Relaxed crystal structures

Si31C33 (P-43m), relaxed in HSEsol:
{"group": "P-43m", "cell": {"a": 8.625}, "sites": [["C", "1a", 0, 0, 0], ["Si", "3d", 0.5, 0, 0], ["Si", "3c", 0, 0.5, 0.5], ["Si", "1b", 0.5, 0.5, 0.5], ["Si", "12i", 0.2459, 0.2459, 0.9986], ["Si", "12i", 0.2496, 0.2496, 0.4996], ["C", "4e", 0.1106, 0.1106, 0.1106], ["C", "12i", 0.3728, 0.3728, 0.1246], ["C", "12i", 0.125, 0.125, 0.6248], ["C", "4e", 0.6251, 0.6251, 0.6251]]}

Si20C3 (Pm-3n), relaxed in r2SCAN:
{"group": "Pm-3n", "cell": {"a": 9.58}, "sites": [["C", "6c", 0.25, 0, 0.5], ["Si", "16i", 0.1818, 0.1818, 0.1818], ["Si", "24k", 0, 0.3365, 0.1261]]}

Si19C4 (P-43n), relaxed in r2SCAN:
{"group": "P-43n", "cell": {"a": 9.487}, "sites": [["Si", "6d", 0.25, 0, 0.5], ["C", "8e", 0.1834, 0.1834, 0.1834], ["Si", "8e", 0.8019, 0.8019, 0.8019], ["Si", "24i", 0.0185, 0.29, 0.124]]}

Si19C4 (I-43m), relaxed in r2SCAN:
{"group": "I-43m", "cell": {"a": 9.289}, "sites": [["Si", "2a", 0, 0, 0], ["C", "8c", 0.3733, 0.3733, 0.3733], ["Si", "12d", 0.25, 0.5, 0], ["Si", "24g", 0.4127, 0.4127, 0.1724]]}

Si41C39 (P-4), relaxed in r2SCAN:
{"group": "P-4", "cell": {"a": 9.803, "c": 8.768}, "sites": [["Si", "1a", 0, 0, 0], ["C", "1b", 0, 0, 0.5], ["C", "1c", 0.5, 0.5, 0], ["C", "1d", 0.5, 0.5, 0.5], ["C", "4h", 0.3081, 0.1015, 0.0002], ["C", "4h", 0.2011, 0.3971, 0], ["C", "4h", 0.3008, 0.1003, 0.5007], ["C", "4h", 0.2021, 0.4034, 0.4998], ["C", "2g", 0, 0.5, 0.25], ["C", "2g", 0, 0.5, 0.7488], ["C", "4h", 0.2047, 0.8971, 0.2566], ["C", "4h", 0.1029, 0.2048, 0.2566], ["C", "4h", 0.4009, 0.3005, 0.2498], ["C", "4h", 0.6997, 0.4005, 0.2492], ["Si", "4h", 0.1707, 0.0565, 0.1423], ["Si", "4h", 0.4548, 0.1512, 0.1252], ["Si", "4h", 0.7507, 0.2512, 0.125], ["Si", "4h", 0.0509, 0.3505, 0.1252], ["Si", "4h", 0.3504, 0.4494, 0.1247], ["Si", "4h", 0.1504, 0.0499, 0.6238], ["Si", "4h", 0.4494, 0.1506, 0.6264], ["Si", "4h", 0.7469, 0.2522, 0.6217], ["Si", "4h", 0.0517, 0.3528, 0.621], ["Si", "4h", 0.351, 0.4504, 0.6256]]}

SiC4 (Pn-3m), relaxed in r2SCAN:
{"group": "Pn-3m", "origin": 1, "cell": {"a": 5.598}, "sites": [["Si", "2a", 0, 0, 0], ["C", "8e", 0.1873, 0.1873, 0.1873]]}

SiC (R-3m), relaxed in r2SCAN:
{"group": "R-3m", "cell": {"a": 3.889, "c": 16.75}, "sites": [["C", "6c", 0, 0, 0.0364], ["Si", "6c", 0, 0, 0.1446]]}

SiC2 (R-3m), relaxed in r2SCAN:
{"group": "R-3m", "cell": {"a": 3.889, "c": 24.428}, "sites": [["C", "6c", 0, 0, 0.0275], ["C", "6c", 0, 0, 0.0776], ["Si", "6c", 0, 0, 0.1514]]}
